Relaxed structures from a DFT study of W on Ru's site at the antiphase boundary on (112) in RuAl (Pm-3m)

They can include metastable forms and reference structures, such as a clean host or a free molecule. Learned potentials proposed many of the starting structures, and made any amorphous part.

A guest at one site (Al80Ru79W), relaxed in r2SCAN:
160
Lattice="8.4377 0 0 0 10.334 0 0 -1.3438 24.4593" pbc="T T T"
Al 2.238 1.072 0.473
Al 6.2 1.072 0.473
Ru 2.061 3.629 0.605
Ru 6.377 3.629 0.605
Al 2.127 6.249 0.564
Al 6.311 6.249 0.564
Ru 2.121 8.844 0.564
Ru 6.316 8.844 0.564
Ru 4.219 1.965 1.798
Al 0 4.562 1.782
Al 4.219 4.553 1.79
Ru 0 7.058 1.793
Ru 4.219 7.137 1.793
Al 0 9.474 1.767
Al 4.219 9.73 1.788
W 0 1.794 1.862
Ru 1.948 0.366 2.924
Ru 6.49 0.366 2.924
Ru 2.107 5.435 3.012
Ru 6.331 5.435 3.012
Al 2.115 8.015 3.009
Al 6.322 8.015 3.009
Al 2.211 2.913 3.067
Al 6.226 2.913 3.067
Ru 0 3.617 4.149
Al 4.219 1.121 4.215
Al 0 6.259 4.248
Al 4.219 6.312 4.224
Ru 0 8.854 4.234
Ru 4.219 8.906 4.204
Ru 4.219 3.731 4.28
Al 0 1.068 4.451
Ru 2.113 7.153 5.448
Ru 6.325 7.153 5.448
Al 2.109 9.738 5.441
Al 6.329 9.738 5.441
Ru 2.123 1.984 5.458
Ru 6.315 1.984 5.458
Al 2.083 4.573 5.451
Al 6.355 4.573 5.451
Ru 0 0.231 6.738
Ru 4.219 0.258 6.656
Al 0 2.833 6.675
Al 4.219 2.833 6.699
Ru 0 5.417 6.666
Ru 4.219 5.43 6.656
Al 0 7.986 6.672
Al 4.219 8.014 6.663
Al 2.122 1.105 7.907
Al 6.316 1.105 7.907
Ru 2.109 3.698 7.882
Ru 6.329 3.698 7.882
Al 2.11 6.269 7.895
Al 6.327 6.269 7.895
Ru 2.108 8.864 7.879
Ru 6.33 8.864 7.879
Ru 0 1.97 9.133
Ru 4.219 1.973 9.145
Al 0 4.558 9.064
Al 4.219 4.563 9.059
Ru 0 7.132 9.129
Ru 4.219 7.139 9.127
Al 0 9.711 9.101
Al 4.219 9.73 9.057
Al 2.107 2.754 10.258
Al 6.331 2.754 10.258
Al 2.109 7.92 10.252
Al 6.329 7.92 10.252
Ru 2.112 0.172 10.467
Ru 6.326 0.172 10.467
Ru 2.11 5.34 10.461
Ru 6.328 5.34 10.461
Al 0 1.1 11.457
Al 4.219 1.103 11.465
Al 0 6.266 11.453
Al 4.219 6.271 11.453
Ru 0 3.691 11.559
Ru 4.219 3.694 11.556
Ru 0 8.85 11.564
Ru 4.219 8.858 11.555
Ru 2.11 4.062 12.839
Ru 6.328 4.062 12.839
Ru 2.11 9.228 12.843
Ru 6.327 9.228 12.843
Al 2.107 1.484 12.942
Al 6.33 1.484 12.942
Al 2.109 6.651 12.94
Al 6.329 6.651 12.94
Ru 0 2.414 13.937
Ru 4.219 2.414 13.933
Ru 0 7.58 13.94
Ru 4.219 7.581 13.934
Al 0 -0.167 14.141
Al 4.219 -0.167 14.14
Al 0 5.001 14.137
Al 4.219 5.001 14.138
Ru 2.109 0.612 15.266
Ru 6.328 0.612 15.266
Al 2.111 3.191 15.331
Al 6.327 3.191 15.331
Ru 2.11 5.779 15.265
Ru 6.328 5.779 15.265
Al 2.11 8.357 15.334
Al 6.327 8.357 15.334
Al 0 1.482 16.493
Al 4.219 1.487 16.485
Ru 0 4.055 16.511
Ru 4.219 4.057 16.515
Al 0 6.65 16.491
Al 4.219 6.651 16.49
Ru 0 9.221 16.515
Ru 4.219 9.223 16.516
Al 2.106 -0.255 17.716
Al 6.331 -0.255 17.716
Ru 2.11 2.325 17.727
Ru 6.327 2.325 17.727
Al 2.108 4.914 17.717
Al 6.33 4.914 17.717
Ru 2.11 7.489 17.731
Ru 6.328 7.489 17.731
Ru 0 0.609 18.944
Ru 4.219 0.61 18.928
Al 0 3.198 18.926
Al 4.219 3.192 18.94
Ru 0 5.777 18.939
Ru 4.219 5.775 18.941
Al 0 8.359 18.941
Al 4.219 8.359 18.941
Ru 2.107 -1.108 20.157
Ru 6.331 -1.108 20.157
Al 2.116 1.476 20.15
Al 6.322 1.476 20.15
Ru 2.109 4.062 20.158
Ru 6.328 4.062 20.158
Al 2.11 6.643 20.163
Al 6.328 6.643 20.163
Ru 0 2.351 21.344
Al 0 -0.246 21.392
Al 4.219 -0.234 21.355
Ru 4.219 2.346 21.371
Al 0 4.932 21.376
Al 4.219 4.923 21.383
Ru 0 7.513 21.377
Ru 4.219 7.511 21.374
Ru 2.109 0.625 22.572
Ru 6.329 0.625 22.572
Al 2.107 3.201 22.606
Al 6.331 3.201 22.606
Ru 2.11 5.782 22.591
Ru 6.328 5.782 22.591
Al 2.079 8.368 22.591
Al 6.358 8.368 22.591
Al 0 1.533 23.735
Ru 4.219 -1.148 23.754
Al 4.219 1.472 23.81
Ru 4.219 4.036 23.812
Ru 0 4.077 23.81
Al 4.219 6.612 23.812
Al 0 6.658 23.81
Ru 0 -1.018 23.94

A guest at one site (Al80Ru79W), relaxed in r2SCAN:
160
Lattice="8.4377 0 0 0 10.334 0 0 -1.3438 24.4593" pbc="T T T"
Al 2.109 0.846 0.564
Al 6.328 1.114 0.571
W 2.109 3.493 0.612
Ru 6.328 3.686 0.587
Al 2.109 6.267 0.57
Al 6.328 6.273 0.574
Ru 2.109 8.769 0.576
Ru 6.328 8.857 0.579
Ru 0.157 2.082 1.708
Ru 4.062 2.082 1.708
Al 4.309 4.631 1.844
Al 8.348 4.631 1.844
Ru 0.002 7.155 1.794
Ru 4.216 7.155 1.794
Al 4.224 9.734 1.789
Al 8.433 9.734 1.789
Ru 2.109 5.345 2.947
Ru 2.109 0.237 3.023
Ru 6.328 0.286 2.989
Al 6.328 2.837 3
Al 2.109 7.976 3.034
Al 6.328 8.024 3.01
Ru 6.328 5.445 3.059
Al 2.109 2.789 3.224
Al 0 1.121 4.22
Al 4.219 1.121 4.22
Ru 4.232 3.698 4.238
Ru 8.424 3.698 4.238
Al 0.024 6.288 4.231
Al 4.194 6.288 4.231
Ru 4.223 8.867 4.229
Ru 8.434 8.867 4.229
Ru 6.328 1.973 5.445
Ru 6.328 7.147 5.449
Al 6.328 9.737 5.438
Ru 2.109 1.947 5.526
Al 2.109 4.557 5.451
Al 6.328 4.558 5.474
Ru 2.109 7.135 5.457
Al 2.109 9.708 5.451
Ru 0.001 0.263 6.662
Ru 4.218 0.263 6.662
Al 4.233 2.844 6.68
Al 8.423 2.844 6.68
Ru 0.001 5.432 6.666
Ru 4.218 5.432 6.666
Al 0.001 8.008 6.67
Al 4.218 8.008 6.67
Al 2.109 1.086 7.941
Al 6.328 1.105 7.898
Ru 2.109 3.696 7.88
Ru 6.328 3.7 7.894
Al 2.109 6.268 7.905
Al 6.328 6.27 7.902
Ru 2.109 8.859 7.881
Ru 6.328 8.865 7.875
Ru 4.221 1.977 9.132
Ru 8.435 1.977 9.132
Al 0.002 4.567 9.063
Al 4.216 4.567 9.063
Ru -0.001 7.145 9.129
Ru 4.22 7.145 9.129
Al 0 9.732 9.06
Al 4.219 9.732 9.06
Al 2.109 2.756 10.258
Al 6.328 2.754 10.264
Al 2.109 7.923 10.256
Al 6.328 7.923 10.255
Ru 2.109 0.173 10.465
Ru 6.328 0.174 10.458
Ru 2.109 5.343 10.463
Ru 6.328 5.342 10.461
Al -0.001 1.106 11.455
Al 4.219 1.106 11.455
Al 4.221 6.275 11.453
Al 8.436 6.275 11.453
Ru 0.002 3.695 11.555
Ru 4.217 3.695 11.555
Ru 0 8.862 11.555
Ru 4.219 8.862 11.555
Ru 2.109 4.059 12.839
Ru 6.328 4.059 12.838
Ru 2.109 9.225 12.841
Ru 6.328 9.227 12.836
Al 2.109 1.48 12.939
Al 6.328 1.48 12.941
Al 2.109 6.648 12.936
Al 6.328 6.647 12.94
Ru 0 2.412 13.933
Ru 4.218 2.412 13.933
Ru 0 7.579 13.931
Ru 4.219 7.579 13.931
Al 0 -0.169 14.137
Al 4.219 -0.169 14.137
Al 4.221 5 14.135
Al 8.436 5 14.135
Ru 2.109 0.61 15.264
Ru 6.328 0.609 15.264
Al 2.109 3.187 15.332
Al 6.328 3.189 15.325
Ru 2.109 5.777 15.26
Ru 6.328 5.779 15.266
Al 2.109 8.354 15.331
Al 6.328 8.355 15.33
Al 0.002 1.481 16.489
Al 4.217 1.481 16.489
Ru 4.22 4.054 16.51
Ru 8.437 4.054 16.51
Al 0.002 6.65 16.489
Al 4.217 6.65 16.489
Ru 4.22 9.218 16.513
Ru 8.437 9.218 16.513
Al 2.109 -0.254 17.715
Al 6.328 -0.253 17.716
Ru 2.109 2.323 17.733
Ru 6.328 2.325 17.717
Al 2.109 4.92 17.698
Al 6.328 4.913 17.716
Ru 2.109 7.492 17.729
Ru 6.328 7.49 17.731
Ru 0.003 0.606 18.937
Ru 4.215 0.606 18.937
Al 4.226 3.19 18.93
Al 8.43 3.19 18.93
Ru 0 5.776 18.937
Ru 4.219 5.776 18.937
Al 0 8.358 18.943
Al 4.219 8.358 18.943
Al 6.328 1.484 20.139
Ru 2.109 4.073 20.123
Ru 2.109 -1.1 20.163
Ru 6.328 -1.104 20.158
Al 2.109 1.473 20.178
Ru 6.328 4.064 20.155
Al 6.328 6.639 20.168
Al 2.109 6.65 20.161
Al 0.032 -0.243 21.371
Al 4.187 -0.243 21.371
Ru 0.002 2.346 21.356
Ru 4.217 2.346 21.356
Al 0.002 4.923 21.384
Al 4.216 4.923 21.384
Ru 0 7.505 21.373
Ru 4.219 7.505 21.373
Ru 6.328 0.57 22.533
Al 2.109 3.266 22.508
Al 6.328 3.193 22.593
Ru 2.109 5.801 22.594
Ru 6.328 5.757 22.596
Al 6.328 8.332 22.598
Al 2.109 8.38 22.595
Ru 2.109 0.718 22.75
Al 4.363 1.453 23.717
Al 8.294 1.453 23.717
Ru 4.228 -1.11 23.804
Ru 8.428 -1.11 23.804
Ru 0.048 4.009 23.843
Ru 4.171 4.009 23.843
Al 4.238 6.629 23.806
Al 8.419 6.629 23.806

A guest at one site (Al80Ru79W), relaxed in r2SCAN:
160
Lattice="8.4377 0 0 0 10.334 0 0 -1.3438 24.4593" pbc="T T T"
Al 2.107 1.097 0.571
Al 6.326 1.097 0.571
Ru 2.107 3.68 0.575
Ru 6.327 3.68 0.575
Al 2.108 6.264 0.572
Al 6.326 6.264 0.572
Ru 2.108 8.847 0.575
Ru 6.326 8.847 0.575
Ru 4.217 1.957 1.79
Ru 8.436 1.955 1.79
Al 4.217 4.541 1.784
Al 8.436 4.538 1.789
Ru 4.217 7.124 1.79
Ru 8.436 7.122 1.791
Al 4.217 9.707 1.785
Al 8.436 9.705 1.787
Ru 2.108 0.23 3.004
Ru 6.326 0.23 3.004
Al 2.106 2.812 3.008
Al 6.328 2.812 3.008
Ru 2.107 5.396 3.006
Ru 6.327 5.396 3.006
Al 2.106 7.98 3.007
Al 6.328 7.98 3.007
Al 4.217 1.093 4.221
Al 8.436 1.093 4.222
Ru 4.217 3.674 4.216
Ru 8.436 3.673 4.225
Al 4.217 6.26 4.219
Al 8.436 6.261 4.22
Ru 4.217 8.842 4.217
Ru 8.436 8.843 4.221
Ru 2.106 1.955 5.442
Ru 6.328 1.955 5.442
Al 2.11 4.539 5.44
Al 6.323 4.539 5.44
Ru 2.108 7.124 5.438
Ru 6.326 7.124 5.438
Al 2.109 9.708 5.437
Al 6.325 9.708 5.437
Ru 4.217 0.238 6.645
Ru 4.217 5.407 6.644
Ru 8.436 5.399 6.642
Ru 8.436 0.239 6.655
Al 4.217 2.821 6.655
Al 8.436 2.806 6.681
Al 4.217 7.982 6.659
Al 8.436 7.98 6.659
Al 2.088 1.076 7.891
Al 6.345 1.076 7.891
Ru 2.102 3.668 7.867
Ru 6.332 3.668 7.867
Al 2.106 6.24 7.885
Al 6.328 6.24 7.885
Ru 2.107 8.841 7.86
Ru 6.326 8.841 7.86
Al 4.217 4.524 9.039
Al 8.436 4.557 9.042
Al 4.217 9.68 9.042
Al 8.436 9.702 9.049
Ru 4.217 1.915 9.081
Ru 4.217 7.1 9.108
Ru 8.436 7.117 9.102
Ru 8.436 1.98 9.229
Al 2.176 2.731 10.222
Al 6.257 2.731 10.222
Al 2.113 7.894 10.229
Al 6.321 7.894 10.229
Ru 2.124 0.135 10.431
Ru 6.309 0.135 10.431
Ru 2.1 5.309 10.434
Ru 6.334 5.309 10.434
Al 4.217 1.068 11.436
Al 8.436 6.232 11.422
Al 8.436 0.866 11.483
Ru 4.217 3.669 11.539
Al 4.217 6.227 11.457
Ru 4.217 8.815 11.549
Ru 8.436 8.753 11.547
W 8.436 3.536 11.694
Ru 2.095 4.11 12.842
Ru 6.338 4.11 12.842
Ru 2.108 9.266 12.84
Ru 6.326 9.266 12.84
Al 2.113 1.524 12.925
Al 6.32 1.524 12.925
Al 2.092 6.706 12.94
Al 6.342 6.706 12.94
Ru 4.217 2.441 13.931
Ru 4.217 7.598 13.941
Ru 8.436 2.415 13.977
Ru 8.436 7.612 13.97
Al 4.217 -0.153 14.144
Al 8.436 -0.175 14.173
Al 4.217 5.02 14.166
Al 8.436 5.036 14.159
Ru 2.108 0.644 15.265
Ru 6.326 0.644 15.265
Al 2.116 3.22 15.34
Al 6.318 3.22 15.34
Ru 2.103 5.812 15.274
Ru 6.331 5.812 15.274
Al 2.111 8.389 15.341
Al 6.322 8.389 15.341
Al 4.217 1.505 16.497
Al 8.436 1.494 16.527
Ru 4.217 4.077 16.526
Ru 8.436 4.068 16.514
Al 4.217 6.673 16.501
Al 8.436 6.669 16.51
Ru 4.217 9.244 16.524
Ru 8.436 9.237 16.535
Al 2.108 -0.232 17.724
Al 6.326 -0.232 17.724
Ru 2.11 2.343 17.739
Ru 6.324 2.343 17.739
Al 2.104 4.932 17.724
Al 6.329 4.932 17.724
Ru 2.108 7.511 17.742
Ru 6.325 7.511 17.742
Ru 4.217 0.622 18.948
Al 8.436 3.207 18.944
Ru 4.217 5.79 18.949
Al 4.217 8.373 18.949
Ru 8.436 0.622 18.959
Al 4.217 3.205 18.951
Ru 8.436 5.79 18.951
Al 8.436 8.372 18.956
Ru 2.108 -1.094 20.169
Ru 6.326 -1.094 20.169
Al 2.109 1.489 20.166
Al 6.324 1.489 20.166
Ru 2.107 4.073 20.168
Ru 6.327 4.073 20.168
Al 2.108 6.654 20.168
Al 6.326 6.654 20.168
Al 4.217 -0.233 21.382
Al 8.436 -0.236 21.387
Ru 8.436 2.35 21.381
Ru 4.217 2.351 21.384
Al 4.217 4.934 21.382
Al 8.436 4.933 21.382
Ru 4.217 7.517 21.383
Ru 8.436 7.516 21.386
Ru 2.108 0.625 22.598
Ru 6.326 0.625 22.598
Al 2.107 3.207 22.602
Al 6.327 3.207 22.602
Ru 2.107 5.791 22.599
Ru 6.327 5.791 22.599
Al 2.107 8.374 22.603
Al 6.327 8.374 22.603
Ru 4.217 -1.101 23.813
Ru 8.436 -1.102 23.816
Al 4.217 1.482 23.817
Al 8.436 1.482 23.815
Ru 4.217 4.066 23.813
Ru 8.436 4.066 23.816
Al 4.217 6.649 23.816
Al 8.436 6.65 23.819

A guest at one site (Al80Ru79W), relaxed in r2SCAN:
160
Lattice="8.4377 0 0 0 10.334 0 0 -1.3438 24.4593" pbc="T T T"
Al 2.109 1.091 0.573
Al 6.328 1.092 0.567
Ru 2.109 3.675 0.57
Ru 6.328 3.675 0.575
Al 2.109 6.257 0.572
Al 6.328 6.259 0.566
Ru 2.109 8.841 0.572
Ru 6.328 8.842 0.572
Ru 4.22 1.952 1.788
Ru 8.437 1.952 1.788
Al 0.003 4.536 1.785
Al 4.216 4.536 1.785
Ru -0.001 7.118 1.788
Ru 4.219 7.118 1.788
Al 0.001 9.703 1.785
Al 4.217 9.703 1.785
Ru 2.109 0.227 3.009
Ru 6.328 0.23 2.999
Al 2.109 2.813 3.002
Al 6.328 2.813 3.009
Ru 2.109 5.395 3.009
Ru 6.328 5.396 3.001
Al 2.109 7.978 3.007
Al 6.328 7.979 3.005
Al 4.222 1.094 4.218
Al 8.434 1.094 4.218
Ru 0.001 3.676 4.22
Ru 4.218 3.676 4.22
Al 4.222 6.261 4.222
Al 8.434 6.261 4.222
Ru 0.002 8.842 4.218
Ru 4.217 8.842 4.218
Ru 2.109 1.955 5.431
Ru 6.328 1.963 5.445
Al 2.109 4.536 5.449
Al 6.328 4.544 5.435
Ru 2.109 7.123 5.445
Ru 6.328 7.128 5.439
Al 6.328 9.716 5.43
Al 2.109 9.699 5.457
Ru 0.002 0.243 6.642
Ru 4.216 0.243 6.642
Al 0.007 2.816 6.669
Al 4.212 2.816 6.669
Ru 4.22 5.405 6.653
Ru 8.436 5.405 6.653
Al 0.016 7.983 6.656
Al 4.202 7.983 6.656
Ru 6.328 8.819 7.834
Al 2.109 1.094 7.867
Al 6.328 1.08 7.886
Ru 2.109 3.673 7.884
Ru 6.328 3.664 7.864
Al 2.109 6.239 7.88
Al 6.328 6.232 7.886
Ru 2.109 8.864 7.952
Al 4.296 9.692 8.995
Al 8.36 9.692 8.995
Ru 0.022 1.931 9.144
Ru 4.197 1.931 9.144
Al 4.225 4.532 9.051
Al 8.432 4.532 9.051
Ru 4.228 7.106 9.111
Ru 8.429 7.106 9.111
Al 6.328 2.748 10.239
Al 6.328 7.907 10.233
Al 2.109 2.743 10.276
Al 2.109 7.736 10.252
Ru 6.328 0.162 10.433
W 2.109 0.001 10.513
Ru 2.109 5.294 10.456
Ru 6.328 5.33 10.45
Al 4.285 1.157 11.499
Al 8.371 1.157 11.499
Al 4.22 6.265 11.458
Al 8.436 6.265 11.458
Ru 0.005 8.89 11.48
Ru 4.213 8.89 11.48
Ru 4.225 3.702 11.556
Ru 8.431 3.702 11.556
Ru 2.109 4.064 12.847
Ru 6.328 4.082 12.839
Ru 2.109 9.248 12.842
Ru 6.328 9.273 12.812
Al 2.109 1.512 12.944
Al 6.328 6.675 12.934
Al 6.328 1.513 13.005
Al 2.109 6.654 12.95
Ru 4.226 7.595 13.912
Ru 8.43 7.595 13.912
Ru 0 2.426 13.951
Ru 4.218 2.426 13.951
Al 4.233 -0.168 14.144
Al 8.424 -0.168 14.144
Al 0.001 5.01 14.14
Al 4.218 5.01 14.14
Ru 2.109 0.604 15.25
Ru 6.328 0.62 15.293
Al 2.109 3.194 15.344
Al 6.328 3.204 15.344
Ru 2.109 5.784 15.266
Ru 6.328 5.79 15.26
Al 2.109 8.351 15.34
Al 6.328 8.367 15.32
Al 0.004 1.489 16.498
Al 4.214 1.489 16.498
Ru 0.001 4.064 16.52
Ru 4.218 4.064 16.52
Al 0 6.661 16.485
Al 4.219 6.661 16.485
Ru 0 9.226 16.516
Ru 4.219 9.226 16.516
Al 2.109 -0.253 17.718
Al 6.328 -0.254 17.729
Ru 2.109 2.323 17.736
Ru 6.328 2.328 17.738
Al 2.109 4.916 17.72
Al 6.328 4.918 17.717
Ru 2.109 7.492 17.735
Ru 6.328 7.494 17.728
Ru 0.001 0.61 18.944
Ru 4.217 0.61 18.944
Al 0 3.194 18.944
Al 4.219 3.194 18.944
Ru 4.219 5.779 18.941
Ru 8.437 5.779 18.941
Al 4.221 8.36 18.943
Al 8.436 8.36 18.943
Ru 2.109 -1.108 20.162
Ru 6.328 -1.107 20.166
Al 2.109 1.474 20.166
Al 6.328 1.475 20.164
Ru 2.109 4.06 20.162
Ru 6.328 4.062 20.164
Al 2.109 6.641 20.163
Al 6.328 6.644 20.16
Al 0.001 -0.243 21.378
Al 4.218 -0.243 21.378
Ru -0.001 2.34 21.379
Ru 4.219 2.34 21.379
Al 0.001 4.924 21.376
Al 4.218 4.924 21.376
Ru 0 7.507 21.378
Ru 4.219 7.507 21.378
Ru 2.109 0.616 22.598
Ru 6.328 0.614 22.595
Al 2.109 3.199 22.597
Al 6.328 3.198 22.599
Ru 2.109 5.782 22.596
Ru 6.328 5.782 22.592
Al 2.109 8.366 22.597
Al 6.328 8.365 22.6
Ru 0.001 -1.109 23.811
Ru 4.218 -1.109 23.811
Al 4.22 1.475 23.813
Al 8.437 1.475 23.813
Ru 0 4.058 23.811
Ru 4.218 4.058 23.811
Al 4.22 6.642 23.813
Al 8.437 6.642 23.813

A guest at one site (Al80Ru79W), relaxed in r2SCAN:
160
Lattice="8.4377 0 0 0 10.334 0 0 -1.3438 24.4593" pbc="T T T"
Al 2.101 1.096 0.566
Al 6.326 1.096 0.566
Ru 2.11 3.682 0.562
Ru 6.318 3.682 0.562
Al 2.101 6.267 0.563
Al 6.326 6.267 0.563
Ru 2.106 8.847 0.569
Ru 6.321 8.847 0.569
Al 8.432 4.572 1.722
Ru 4.213 1.963 1.764
Ru 8.432 1.971 1.78
Al 4.213 4.546 1.786
Ru 4.213 7.131 1.785
Ru 8.432 7.141 1.78
Al 4.213 9.715 1.788
Al 8.432 9.72 1.784
Ru 2.101 0.241 3
Ru 6.326 0.241 3
Al 2.123 2.818 2.999
Al 6.304 2.818 2.999
Ru 2.102 5.412 2.994
Ru 6.325 5.412 2.993
Al 2.103 7.994 3.013
Al 6.324 7.994 3.013
Ru 8.432 3.734 4.108
Al 4.214 1.111 4.194
Al 8.432 1.117 4.219
Ru 4.213 3.69 4.221
Al 4.214 6.264 4.232
Al 8.432 6.302 4.224
Ru 4.213 8.848 4.22
Ru 8.432 8.877 4.231
Ru 2.11 1.963 5.44
Ru 6.317 1.963 5.44
Al 2.106 4.552 5.437
Al 6.321 4.552 5.437
Ru 2.105 7.129 5.445
Ru 6.322 7.129 5.445
Al 2.079 9.712 5.439
Al 6.348 9.712 5.439
Al 8.432 2.95 6.371
Ru 4.214 0.21 6.597
Al 4.214 2.817 6.664
Ru 4.214 5.369 6.682
Ru 8.432 5.437 6.662
Al 4.213 7.966 6.668
Al 8.432 8.019 6.658
Ru 8.432 0.403 6.832
Al 2.266 1.004 7.857
Al 6.161 1.004 7.857
Al 2.112 6.245 7.897
Al 6.315 6.245 7.897
Ru 2.095 8.838 7.869
Ru 6.332 8.838 7.869
Ru 1.961 3.568 7.956
Ru 6.466 3.568 7.956
W 8.432 2.073 8.831
Al 4.214 9.7 9.043
Ru 4.213 1.983 9.13
Al 4.214 4.548 9.062
Al 8.432 4.736 9.108
Ru 4.214 7.12 9.121
Ru 8.432 7.164 9.133
Al 8.432 9.654 9.101
Al 2.116 7.923 10.257
Al 6.311 7.923 10.257
Ru 2.088 0.195 10.439
Ru 6.339 0.196 10.439
Al 2.155 2.747 10.363
Al 6.272 2.747 10.363
Ru 2.107 5.344 10.468
Ru 6.32 5.344 10.468
Al 8.432 1.118 11.435
Al 4.214 1.102 11.467
Ru 8.432 3.67 11.517
Al 4.213 6.291 11.456
Al 8.432 6.282 11.466
Ru 4.213 8.877 11.541
Ru 4.214 3.714 11.57
Ru 8.432 8.868 11.561
Ru 2.105 9.227 12.834
Ru 6.322 9.227 12.834
Ru 2.093 4.057 12.855
Ru 6.334 4.057 12.855
Al 2.105 6.643 12.942
Al 6.322 6.643 12.943
Al 2.1 1.471 12.952
Al 6.327 1.471 12.952
Ru 4.214 2.409 13.937
Ru 8.432 2.412 13.927
Ru 4.214 7.581 13.926
Ru 8.432 7.576 13.932
Al 4.214 -0.17 14.139
Al 8.432 -0.171 14.137
Al 4.214 5 14.14
Al 8.432 4.997 14.139
Ru 2.103 0.609 15.269
Ru 6.324 0.609 15.269
Al 2.103 3.187 15.337
Al 6.324 3.187 15.337
Ru 2.104 5.778 15.266
Ru 6.323 5.778 15.266
Al 2.105 8.356 15.33
Al 6.322 8.356 15.33
Al 4.213 1.485 16.493
Al 8.432 1.485 16.49
Ru 4.214 4.056 16.516
Ru 8.432 4.056 16.515
Al 4.213 6.653 16.488
Al 8.432 6.652 16.49
Ru 4.214 9.223 16.515
Ru 8.432 9.222 16.514
Al 2.104 -0.253 17.718
Al 6.323 -0.253 17.718
Ru 2.103 2.323 17.732
Ru 6.324 2.323 17.732
Al 2.104 4.913 17.717
Al 6.323 4.913 17.717
Ru 2.105 7.492 17.729
Ru 6.322 7.492 17.729
Ru 4.214 0.608 18.942
Ru 8.432 0.609 18.94
Al 4.214 3.191 18.939
Al 8.432 3.193 18.939
Ru 4.214 5.777 18.94
Ru 8.432 5.778 18.937
Al 4.214 8.359 18.94
Al 8.432 8.359 18.939
Ru 2.104 -1.105 20.16
Ru 6.323 -1.105 20.16
Al 2.104 1.477 20.16
Al 6.323 1.477 20.16
Ru 2.105 4.063 20.158
Ru 6.322 4.063 20.158
Al 2.104 6.644 20.158
Al 6.323 6.644 20.158
Al 4.213 -0.241 21.375
Al 8.432 -0.24 21.373
Ru 4.214 2.343 21.371
Ru 8.432 2.345 21.373
Al 4.213 4.926 21.373
Al 8.432 4.931 21.363
Ru 4.213 7.51 21.373
Ru 8.432 7.512 21.373
Ru 2.103 0.618 22.591
Ru 6.324 0.618 22.591
Al 2.107 3.202 22.59
Al 6.32 3.202 22.59
Ru 2.104 5.787 22.589
Ru 6.323 5.787 22.589
Al 2.104 8.368 22.594
Al 6.323 8.368 22.594
Ru 4.213 -1.105 23.808
Ru 8.432 -1.102 23.806
Al 4.214 1.482 23.797
Al 8.432 1.484 23.806
Ru 4.213 4.066 23.809
Ru 8.432 4.072 23.787
Al 4.214 6.648 23.808
Al 8.432 6.652 23.808
